Relaxed surfaces of Li2SnSe3 (Cc)

Miller indices refer to the conventional cell with roughly a = 7.2 Å, b = 12.5 Å, c = 7.2 Å, beta = 109.2°. A slab's termination, or an adsorbate's site, needn't be the most stable one. Unless it was free, the lattice is the bulk crystal's, which may come from another functional.

A (110) slab (16 Li, 24 Se and 8 Sn atoms), relaxed in r2SCAN with the first 18 atoms held:
48
Lattice="7.2753 0 0 -2.1045 14.0831 0 0 0 26.3413" pbc="T T F"
Sn 6.526 1.074 11
Sn 5.474 8.115 11
Se 5.306 5.633 11.827
Se 4.254 12.674 11.827
Li 0.525 4.728 12.071
Li -0.527 11.77 12.071
Se 0.355 2.346 12.831
Se -0.697 9.387 12.831
Li 2.715 1.476 13.171
Li 1.662 8.518 13.171
Se 1.763 6.066 13.824
Se 0.71 13.107 13.824
Li 4.132 5.287 14.236
Li 3.08 12.329 14.236
Se 4.093 2.815 14.813
Se 3.041 9.856 14.813
Li 6.481 2.019 15.048
Li 5.429 9.06 15.048
Li 4.37 13.674 7.537
Se 5.144 4.286 7.635
Se 4.091 11.305 7.728
Li 0.161 3.782 8.402
Li -0.874 10.545 8.476
Se -0.827 8.097 8.728
Se 0.413 1.258 8.771
Li 1.525 7.489 9.294
Li 2.659 0.459 9.461
Sn 4.124 4.377 9.834
Se 0.625 12.112 9.776
Se 1.719 5.093 9.851
Sn 2.999 11.329 9.962
Se 4.079 1.913 10.888
Se 2.961 8.907 10.891
Se 5.444 6.718 15.927
Se 4.367 13.712 15.903
Sn 0.527 5.856 15.991
Sn -0.506 13.032 15.997
Se -0.506 10.505 16.766
Se 0.465 3.455 16.897
Sn 1.971 9.634 17.048
Sn 2.993 2.748 17.069
Se 2.717 0.236 17.895
Li 4.101 5.933 17.888
Se 1.724 7.209 17.895
Li 2.941 13.19 17.902
Li 5.254 10.44 18.715
Se 4.097 3.75 18.988
Se 2.888 10.887 19.004

A (010) slab (8 Li, 12 Se and 4 Sn atoms), relaxed in r2SCAN:
24
Lattice="7.1197 0 0 2.1504 6.8604 0 0 0 26.8508" pbc="T T F"
Se 3.72 2.687 6.874
Li 3.29 0.365 7.348
Sn 4.547 3.486 9.028
Se 7.036 2.662 9.125
Se 4.57 5.996 9.256
Li 0.152 0.102 9.583
Se 3.408 2.559 11.211
Sn 8.088 3.52 11.325
Se 8.104 6.016 11.415
Li 5.679 6.731 11.424
Se 6.997 2.511 13.327
Li 4.67 3.429 13.376
Se 4.512 5.941 13.524
Li 2.186 6.859 13.475
Se 3.468 2.586 15.436
Li 1.044 3.3 15.427
Sn 3.453 0.09 15.526
Se 8.043 5.989 15.64
Li 4.787 3.532 17.268
Se 7.055 2.566 17.595
Se 4.551 6.092 17.726
Sn 7.032 0.056 17.823
Li 7.925 3.795 19.503
Se 8.355 6.117 19.976

A (110) slab (8 Li, 12 Se and 4 Sn atoms), relaxed in r2SCAN with the first 8 atoms held:
24
Lattice="7.1197 0 0 1.0752 7.1954 0 0 0 25.688" pbc="T T F"
Se 3.408 2.155 11.174
Li 4.672 4.489 11.418
Se 7.003 3.968 12.177
Li 1.092 6.173 12.517
Se 3.531 5.91 13.171
Li 3.576 0.943 13.583
Se 6.016 0.539 14.16
Li 7.156 2.784 14.395
Se 4.641 1.855 7.059
Li 5.719 3.981 7.798
Se 1.094 3.751 8.099
Li 2.083 5.986 8.646
Sn 4.523 0.759 9.196
Se 4.484 5.707 9.237
Se 6.925 0.371 10.304
Sn 0.999 2.697 10.31
Sn 3.431 4.65 15.282
Se 2.361 2.39 15.38
Se 5.906 4.306 16.148
Sn 7.125 6.633 16.375
Li 2.847 0.829 17.231
Se 2.348 5.953 17.277
Li 5.758 2.749 18.022
Se 5.03 0.482 18.421

A (001) slab (8 Li, 12 Se and 4 Sn atoms), relaxed in r2SCAN with the first 9 atoms held:
24
Lattice="7.1895 0 0 -3.5948 6.3251 0 0 0 27.8974" pbc="T T F"
Se 3.684 3.107 13.035
Se 0.082 5.29 12.997
Se 0.012 1.038 13.104
Sn 2.403 1.109 13.781
Li -1.153 3.123 13.934
Li 2.604 5.208 13.964
Se 2.612 1.035 16.394
Se -0.976 3.218 16.432
Se 2.542 5.288 16.501
Li -1.28 3.117 8.546
Se 1.091 3.25 9.497
Se -2.362 5.236 9.514
Se 4.844 1.131 9.738
Sn 0.014 5.369 10.304
Li 0.09 1.019 10.496
Li 3.474 3.169 10.463
Sn -2.25 5.223 17.104
Li 5.05 1.144 17.304
Li 1.446 3.199 17.294
Se -2.181 5.293 19.752
Sn 0.242 1.23 19.912
Se 1.759 3.124 19.936
Se 5.009 1.316 20.01
Li 0.443 5.302 19.971

A (101) slab (20 Li, 30 Se and 10 Sn atoms), relaxed in r2SCAN with the first 24 atoms held:
60
Lattice="11.5326 0 0 0 12.6503 0 0 0 24.8739" pbc="T T F"
Sn 0.019 7.434 11.229
Sn 5.786 11.541 11.229
Se 4.294 1.035 11.346
Se 10.06 5.29 11.346
Se 10.18 1.038 11.391
Li 0.077 3.123 11.375
Li 5.844 3.202 11.375
Se 4.414 5.288 11.391
Se 10.077 9.432 11.381
Se 4.311 9.543 11.381
Li 5.73 7.443 11.495
Li 11.497 11.533 11.495
Sn 8.647 1.109 13.347
Sn 2.881 5.216 13.347
Se 7.173 3.107 13.499
Se 1.406 3.218 13.499
Se 1.389 7.36 13.464
Se 7.275 7.363 13.509
Li 8.705 9.448 13.493
Li 2.939 9.527 13.493
Se 1.509 11.613 13.509
Se 7.155 11.616 13.464
Li 2.825 1.118 13.613
Li 8.592 5.208 13.613
Se 4.064 1.102 7.037
Se 9.83 5.223 7.037
Li 11.357 6.973 7.59
Li 5.59 12.002 7.59
Li 5.405 3.005 7.743
Li 11.171 3.32 7.743
Se 6.891 7.241 9.123
Se 1.125 11.734 9.123
Sn 2.721 0.972 9.184
Sn 8.487 5.353 9.184
Se 1.538 7.494 9.221
Se 7.304 11.481 9.221
Se 7.268 3.129 9.259
Se 1.502 3.196 9.259
Li 8.45 1.017 9.703
Li 2.684 5.308 9.703
Li 8.251 9.167 9.742
Li 2.484 9.808 9.742
Sn 5.652 7.456 15.423
Sn 11.418 11.519 15.423
Li 11.143 7.584 15.48
Li 5.377 11.392 15.48
Se 9.918 1.002 15.576
Se 4.152 5.323 15.576
Se 4.408 1.029 15.667
Li 11.513 3.148 15.708
Li 5.747 3.177 15.708
Se 10.174 5.296 15.667
Se 4.078 9.338 15.74
Se 9.845 9.638 15.74
Sn 2.397 1.164 17.11
Sn 8.163 5.161 17.11
Se 7.014 7.342 17.617
Se 1.248 11.633 17.617
Se 7.208 3.106 17.833
Se 1.441 3.219 17.833
